Relaxed structures: Fm-3m Rh(100) on I41/a SrMoO4(001)

4 cells of Rh(100) on 1 of SrMoO4(001), with [01-1] along [100]; the film is strained by +0.5% and +0.5% in the plane and −0.3% along its normal. The learned potential PET-MAD placed the film on the substrate, for up to three pairs of terminations. DFT then relaxed up to 6 Å on each side of the interface, with the rest of the substrate held and the rest of the film rigid, and the same atoms of each slab alone.

The interface (Mo7O28Rh28Sr7), relaxed in r2SCAN+rVV10:
70
Lattice="5.3917 0 0 0 5.3917 0 0 0 46.08" pbc="T T F"
O 4.553 1.185 6.61
O 0.833 4.214 6.607
Mo 5.388 0.002 7.597
Sr 2.691 2.696 7.577
O 1.288 0.849 8.518
O 4.1 4.542 8.517
O 4.12 1.903 9.536
O 1.27 3.488 9.537
Sr 2.694 0 10.503
Mo 5.391 2.695 10.495
O 0.76 1.437 11.483
O 4.63 3.954 11.482
O 3.457 1.424 12.504
O 1.934 3.968 12.504
Sr 0 0 13.484
Mo 2.696 2.696 13.484
O 1.424 1.934 14.464
O 3.968 3.457 14.464
O 3.968 0.761 15.477
O 1.424 4.63 15.477
Mo 2.696 0 16.457
Sr 0 2.696 16.457
O 1.934 1.272 17.437
O 3.457 4.12 17.437
O 4.63 1.272 18.45
O 0.761 4.12 18.45
Mo 0 0 19.43
Sr 2.696 2.696 19.43
O 1.272 0.761 20.41
O 4.12 4.63 20.41
O 4.104 1.931 21.418
O 1.289 3.461 21.417
Mo 0.001 2.695 22.37
Sr 2.697 5.391 22.428
O 0.746 1.42 23.345
O 4.649 3.971 23.346
O 3.438 1.411 24.509
O 1.958 3.978 24.51
Sr 0.002 0 25.324
Mo 2.699 2.695 25.492
O 1.28 1.853 26.259
O 4.119 3.535 26.257
Rh 1.354 1.351 28.221
Rh 4.047 4.032 28.22
Rh 4.026 1.338 28.314
Rh 1.376 4.045 28.314
Rh 0.005 2.691 30.103
Rh 2.701 2.691 30.124
Rh 0.005 5.387 30.08
Rh 2.701 5.387 30.083
Rh 1.348 1.349 31.989
Rh 4.048 1.334 31.983
Rh 1.354 4.048 31.983
Rh 4.054 4.033 31.989
Rh 0.005 2.691 33.869
Rh 2.701 2.691 33.869
Rh 0.005 5.387 33.869
Rh 2.701 5.387 33.869
Rh 1.354 1.343 35.755
Rh 4.05 1.343 35.755
Rh 1.354 4.039 35.755
Rh 4.05 4.039 35.755
Rh 0.007 2.689 37.642
Rh 2.703 2.689 37.642
Rh 0.007 5.385 37.642
Rh 2.703 5.385 37.642
Rh 1.358 1.34 39.438
Rh 4.054 1.34 39.438
Rh 1.358 4.036 39.438
Rh 4.054 4.036 39.438

The strained slab of Fm-3m Rh(100) alone (Rh28), relaxed in r2SCAN+rVV10:
28
Lattice="5.3917 0 0 0 5.3917 0 0 0 25.6" pbc="T T F"
Rh 1.358 1.339 7.231
Rh 4.054 1.339 7.231
Rh 1.358 4.035 7.231
Rh 4.054 4.035 7.231
Rh 0.007 2.688 9.027
Rh 2.703 2.688 9.027
Rh 0.007 5.384 9.027
Rh 2.703 5.384 9.027
Rh 1.353 1.342 10.914
Rh 4.049 1.342 10.914
Rh 1.353 4.038 10.914
Rh 4.049 4.038 10.914
Rh 0.005 2.69 12.8
Rh 2.701 2.69 12.8
Rh 0.005 5.386 12.8
Rh 2.701 5.386 12.8
Rh 1.354 1.342 14.686
Rh 4.05 1.342 14.686
Rh 1.354 4.038 14.686
Rh 4.05 4.038 14.686
Rh 0.007 2.688 16.573
Rh 2.703 2.688 16.573
Rh 0.007 5.384 16.573
Rh 2.703 5.384 16.573
Rh 1.358 1.339 18.369
Rh 4.054 1.339 18.369
Rh 1.358 4.035 18.369
Rh 4.054 4.035 18.369
